Relaxed surfaces of ScTa2C3 (C2/m)

Miller indices refer to the conventional cell with roughly a = 5.5 Å, b = 9.6 Å, c = 5.5 Å, beta = 109.5°. A slab's termination, or an adsorbate's site, needn't be the most stable one. Unless it was free, the lattice is the bulk crystal's, which may come from another functional.

A (131) slab (24 C, 8 Sc and 16 Ta atoms), relaxed in RPBE:
48
Lattice="7.1781 0 0 -2.8891 8.5952 0 0 0 21.7883" pbc="T T F"
C 5.377 1.74 7.422
C 1.097 7.555 7.43
C 1.058 0.413 7.488
C 2.439 3.211 7.49
Sc 4.636 3.93 7.468
C -0.306 4.623 7.472
C 3.839 6.136 7.486
Sc -1.092 6.827 7.453
Ta 0.345 2.513 7.641
Ta 1.759 5.382 7.626
Ta 3.22 1.076 7.659
Ta 3.181 8.26 7.66
C 3.177 1.099 9.745
C 0.367 2.529 9.697
C 1.772 5.354 9.695
Ta 3.934 6.086 9.745
Ta 1.06 0.323 9.784
Sc 5.357 1.816 9.807
Ta 2.536 3.256 9.808
C 4.629 3.985 9.76
Ta -0.444 4.69 9.787
C -1.152 6.798 9.773
Sc 1.03 7.52 9.799
C 3.23 8.227 9.751
C 1.054 0.338 12.029
Ta 3.147 1.066 11.98
Sc 0.325 2.506 11.981
C 2.505 3.224 12.044
Ta 4.622 4 12.004
C -0.436 4.691 12.037
Sc 1.764 5.398 11.99
C 3.945 6.12 12.015
Ta -1.141 6.832 12.043
Ta 3.237 8.228 12.001
C 5.315 1.794 12.091
C 1.021 7.564 12.093
Ta 5.337 1.81 14.147
Ta 2.462 3.247 14.13
Ta -0.388 4.658 14.129
Ta 1.034 7.536 14.162
Sc 1.047 0.393 14.32
C 3.244 1.112 14.299
C 4.625 3.91 14.3
Sc 3.885 6.091 14.335
C -1.046 6.782 14.303
C 3.1 8.296 14.316
C 0.306 2.583 14.367
C 1.697 5.363 14.358

A (131) slab with H added as an adsorbate (24 C, 1 H, 8 Sc and 16 Ta atoms), relaxed in RPBE with the first 24 atoms held:
49
Lattice="7.1781 0 0 -2.8891 8.5952 0 0 0 21.7883" pbc="T T F"
C 1.058 0.413 6.238
C 5.377 1.74 6.172
C 2.439 3.211 6.24
Sc 4.636 3.93 6.218
C -0.306 4.623 6.222
C 3.839 6.136 6.236
Sc -1.092 6.827 6.203
C 1.097 7.555 6.18
Ta 3.22 1.076 6.409
Ta 0.345 2.513 6.391
Ta 1.759 5.382 6.376
Ta 3.181 8.26 6.41
C 0.367 2.529 8.447
C 1.772 5.354 8.445
Ta 1.06 0.323 8.534
C 3.177 1.099 8.495
C 4.629 3.985 8.51
Ta -0.444 4.69 8.537
Ta 3.934 6.086 8.495
C -1.152 6.798 8.523
Sc 1.03 7.52 8.549
C 3.23 8.227 8.501
Sc 5.357 1.816 8.557
Ta 2.536 3.256 8.558
Ta 3.142 1.071 10.724
Sc 0.32 2.51 10.726
Ta 4.614 4.007 10.743
Sc 1.759 5.398 10.734
Ta 3.254 8.218 10.731
C 1.051 0.345 10.776
C 2.499 3.227 10.792
C -0.439 4.691 10.784
C 3.942 6.118 10.77
Ta -1.143 6.83 10.767
C 5.312 1.79 10.855
C 1.023 7.562 10.856
Ta 5.309 1.859 12.896
Ta 2.448 3.254 12.874
Ta -0.396 4.661 12.874
Ta 0.982 7.519 12.91
Sc 1.07 0.417 13.042
C 3.227 1.126 13.046
C 0.298 2.595 13.106
C 4.618 3.915 13.061
C 1.684 5.365 13.108
Sc 3.889 6.06 13.062
C -1.049 6.784 13.067
C 3.08 8.307 13.171
H 3.63 8.04 14.126
